Relaxed surfaces of S9Cd10P2O4F4 (P-4)

Miller indices refer to the conventional cell with roughly a = 4.1 Å, c = 34.7 Å. A slab's termination, or an adsorbate's site, needn't be the most stable one. Unless it was free, the lattice is the bulk crystal's, which may come from another functional.

A (001) slab (10 Cd, 4 F, 4 O, 2 P and 9 S atoms), relaxed in r2SCAN+rVV10 with the first 17 atoms held:
29
Lattice="4.1242 0 0 0 4.1242 0 0 0 47.2714" pbc="T T F"
S 0 0 11.874
Cd 0 2.062 13.351
S 2.062 2.062 14.819
Cd 2.062 0 16.288
S 0 0 17.758
Cd 0 2.062 19.227
S 2.062 2.062 20.697
Cd 2.062 0 22.166
S 0 0 23.636
Cd 0 2.062 25.105
S 2.062 2.062 26.575
Cd 2.062 0 28.044
S 0 0 29.513
Cd 0 2.062 30.983
S 2.062 2.062 32.452
Cd 2.062 0 33.92
S 0 0 35.398
F 3.333 1.195 7.186
F 0.791 2.929 7.186
P 0 2.062 8.182
O 0.94 1.211 8.949
O 3.184 2.913 8.949
Cd 2.062 0 10.371
Cd 0 2.062 36.9
O 2.913 0.94 38.322
O 1.211 3.184 38.322
P 2.062 0 39.089
F 1.195 0.791 40.085
F 2.929 3.333 40.085

A (001) slab (20 Cd, 8 F, 8 O, 4 P and 18 S atoms), relaxed in r2SCAN+rVV10 with the first 30 atoms held:
58
Lattice="4.1242 0 0 0 4.1242 0 0 0 82.1666" pbc="T T F"
S 0 0 23.636
Cd 0 2.062 25.105
S 2.062 2.062 26.575
Cd 2.062 0 28.044
S 0 0 29.513
Cd 0 2.062 30.983
S 2.062 2.062 32.452
Cd 2.062 0 33.92
S 0 0 35.398
Cd 0 2.062 36.9
O 2.916 0.938 38.323
O 1.208 3.186 38.323
P 2.062 0 39.089
F 1.197 0.798 40.081
F 2.927 3.326 40.081
F 3.326 1.197 42.085
F 0.798 2.927 42.085
P 0 2.062 43.078
O 0.938 1.208 43.844
O 3.186 2.916 43.844
Cd 2.062 0 45.267
S 0 0 46.769
Cd 0 2.062 48.246
S 2.062 2.062 49.715
Cd 2.062 0 51.184
S 0 0 52.653
Cd 0 2.062 54.123
S 2.062 2.062 55.592
Cd 2.062 0 57.061
S 0 0 58.531
F 3.333 1.195 7.186
F 0.791 2.929 7.186
P 0 2.062 8.182
O 0.94 1.211 8.949
O 3.184 2.913 8.949
Cd 2.062 0 10.371
S 0 0 11.874
Cd 0 2.062 13.351
S 2.062 2.062 14.819
Cd 2.062 0 16.288
S 0 0 17.758
Cd 0 2.062 19.227
S 2.062 2.062 20.697
Cd 2.062 0 22.166
Cd 0 2.062 60
S 2.062 2.062 61.47
Cd 2.062 0 62.939
S 0 0 64.409
Cd 0 2.062 65.878
S 2.062 2.062 67.347
Cd 2.062 0 68.816
S 0 0 70.293
Cd 0 2.062 71.795
O 2.913 0.94 73.218
O 1.211 3.184 73.218
P 2.062 0 73.985
F 1.195 0.791 74.981
F 2.929 3.333 74.981
